Relaxed structures: Pnnm InS(101) on R-3m Ba3Nb2O8(0001)

1 cell of InS(101) on 2 of Ba3Nb2O8(0001), with [10-1] along [1-210]; the film is strained by +0.4% and −2.8% in the plane and +1.0% along its normal. The learned potential PET-MAD placed the film on the substrate, for up to three pairs of terminations. DFT then relaxed up to 6 Å on each side of the interface, with the rest of the substrate held and the rest of the film rigid, and the same atoms of each slab alone.

The interface (18 Ba, 32 In, 12 Nb, 48 O and 32 S atoms), relaxed in r2SCAN+rVV10:
142
Lattice="6.0061 0 0 0 10.4028 0 0 0 57.6" pbc="T T F"
Ba 3 5.2 7.142
Ba 6.003 10.402 7.142
O 2.592 0.048 7.72
O 4.671 2.223 7.734
O 1.748 2.94 7.744
O 5.595 5.249 7.72
O 1.668 7.424 7.734
O 4.751 8.142 7.744
Nb 3.003 1.732 8.354
Nb 0 6.933 8.354
O 3.012 5.19 9.576
O 0.009 10.392 9.576
Ba 5.999 3.478 9.792
Ba 2.996 8.679 9.792
O 3.01 1.703 10.2
O 0.007 6.904 10.2
Nb 0 0 11.422
Nb 3.003 5.202 11.422
O 0 1.741 12.037
O 1.495 4.331 12.037
O 4.511 4.331 12.037
O 3.003 6.943 12.037
O 1.508 9.532 12.037
O 4.498 9.532 12.037
Ba 3.003 1.734 12.734
Ba 0 6.935 12.734
Ba 0 3.468 14.128
Ba 3.003 8.669 14.128
O 1.508 0.871 14.825
O 4.498 0.871 14.825
O 3.003 3.46 14.825
O 1.495 6.072 14.825
O 4.511 6.072 14.825
O 0 8.662 14.825
Nb 0 0 15.45
Nb 3.003 5.201 15.45
O 0 3.468 16.689
O 3.003 8.669 16.689
Ba 3.003 1.734 16.989
Ba 0 6.935 16.989
O 0 0 17.289
O 3.003 5.201 17.289
Nb 0 3.468 18.529
Nb 3.003 8.669 18.529
O 3.003 0.007 19.153
O 1.508 2.597 19.153
O 4.498 2.597 19.153
O 0 5.209 19.153
O 1.495 7.798 19.153
O 4.511 7.798 19.153
Ba 0 0 19.85
Ba 3.003 5.201 19.85
Ba 3.003 1.734 21.245
Ba 0 6.935 21.245
O 0 1.726 21.941
O 1.508 4.338 21.941
O 4.498 4.338 21.941
O 3.003 6.928 21.941
O 1.495 9.54 21.941
O 4.511 9.54 21.941
Nb 0.006 3.458 22.57
Nb 3.002 8.663 22.57
O 3.345 2.252 23.767
O 0.522 7.286 24.03
Ba 2.841 5.136 24.094
Ba 5.8 10.271 24.127
O 0.364 3.534 24.374
O 3.316 8.747 24.383
Nb 2.931 1.899 25.54
O 1.488 0.794 25.819
O 4.71 5.702 25.83
Nb 0.101 6.848 25.782
O 4.369 0.95 26.174
O 2.865 3.5 26.488
O 1.579 6.008 26.575
Ba 5.782 3.361 26.816
O 5.733 8.402 26.779
Ba 2.899 9.111 26.867
In 2.499 5.134 28.444
S 4.953 5.723 29.127
In 5.646 8.187 29.055
S 2.14 0.462 29.336
S 2.012 7.524 29.417
S 5.133 2.541 29.654
In 4.556 0.181 29.94
In 1.66 2.823 29.893
In 5.126 5.287 31.779
In 2.166 7.977 31.957
S 4.666 7.669 32.338
S 1.815 2.499 32.382
S 1.621 5.592 32.369
S 4.779 0.369 32.455
In 1.302 0.073 32.72
In 4.336 2.823 32.714
In 1.752 5.275 34.929
In 4.756 7.991 34.927
S 1.358 0.386 35.27
S 4.363 2.473 35.265
S 4.26 5.588 35.378
S 1.256 7.678 35.38
In 3.864 0.068 35.723
In 0.864 2.792 35.715
In 4.377 5.275 37.927
In 1.375 7.991 37.925
S 3.983 0.386 38.267
S 0.982 2.473 38.262
S 0.879 5.588 38.376
S 3.881 7.678 38.377
In 0.483 0.068 38.721
In 3.489 2.792 38.712
In 0.996 5.275 40.924
In 4 7.991 40.922
S 0.603 0.386 41.264
S 3.607 2.473 41.26
S 3.504 5.588 41.373
S 0.5 7.678 41.375
In 3.108 0.068 41.718
In 0.108 2.792 41.71
In 3.621 5.275 43.922
In 0.62 7.991 43.92
S 3.228 0.386 44.262
S 0.226 2.473 44.257
S 0.123 5.588 44.371
S 3.125 7.678 44.372
In 5.733 0.068 44.715
In 2.733 2.792 44.707
In 0.249 5.333 46.941
In 3.257 7.939 46.938
S 5.821 0.426 47.279
S 2.821 2.439 47.276
S 2.754 5.558 47.332
S 5.76 7.715 47.336
In 5.338 2.865 47.691
In 2.332 10.401 47.696
In 3.093 5.472 49.952
In 0.098 7.801 49.959
In 2.135 2.884 50.104
In 5.138 10.385 50.101
S 2.608 0.443 50.218
S 5.611 2.428 50.216
S 5.506 5.516 50.425
S 2.506 7.754 50.447

The strained slab of Pnnm InS(101) alone (32 In and 32 S atoms), relaxed in r2SCAN+rVV10:
64
Lattice="6.0061 0 0 0 10.4028 0 0 0 34.56" pbc="T T F"
S 1.988 0.276 6.694
S 4.992 2.514 6.693
S 4.897 5.614 6.866
S 1.894 7.579 6.865
In 2.384 5.141 7.033
In 5.388 8.051 7.031
In 4.403 0.226 7.165
In 1.399 2.564 7.165
In 5.189 5.149 9.377
In 2.186 8.045 9.376
S 4.73 0.318 9.781
S 1.726 2.472 9.783
S 1.686 5.606 9.816
S 4.689 7.589 9.815
In 1.231 0.084 10.161
In 4.233 2.706 10.158
In 1.764 5.241 12.387
In 4.769 7.956 12.385
S 1.371 0.351 12.728
S 4.375 2.439 12.723
S 4.272 5.553 12.837
S 1.268 7.643 12.838
In 3.876 0.033 13.181
In 0.876 2.757 13.173
In 4.389 5.241 15.385
In 1.388 7.956 15.383
S 3.996 0.351 15.725
S 0.994 2.439 15.721
S 0.891 5.553 15.834
S 3.893 7.643 15.836
In 0.496 0.033 16.179
In 3.502 2.757 16.171
In 1.008 5.241 18.382
In 4.013 7.956 18.38
S 0.615 0.351 18.723
S 3.619 2.439 18.718
S 3.516 5.553 18.831
S 0.512 7.643 18.833
In 3.121 0.033 19.176
In 0.121 2.757 19.168
In 3.634 5.241 21.38
In 0.632 7.956 21.378
S 3.24 0.351 21.72
S 0.238 2.439 21.715
S 0.136 5.553 21.829
S 3.138 7.643 21.831
In 5.746 0.033 22.174
In 2.746 2.757 22.166
In 0.261 5.298 24.399
In 3.269 7.904 24.397
S 5.834 0.391 24.737
S 2.833 2.405 24.734
S 2.767 5.523 24.791
S 5.772 7.68 24.795
In 5.35 2.83 25.15
In 2.344 10.367 25.154
In 3.105 5.437 27.41
In 0.11 7.766 27.417
In 2.148 2.849 27.562
In 5.15 10.35 27.559
S 2.62 0.409 27.676
S 5.623 2.393 27.674
S 5.519 5.481 27.884
S 2.519 7.719 27.905
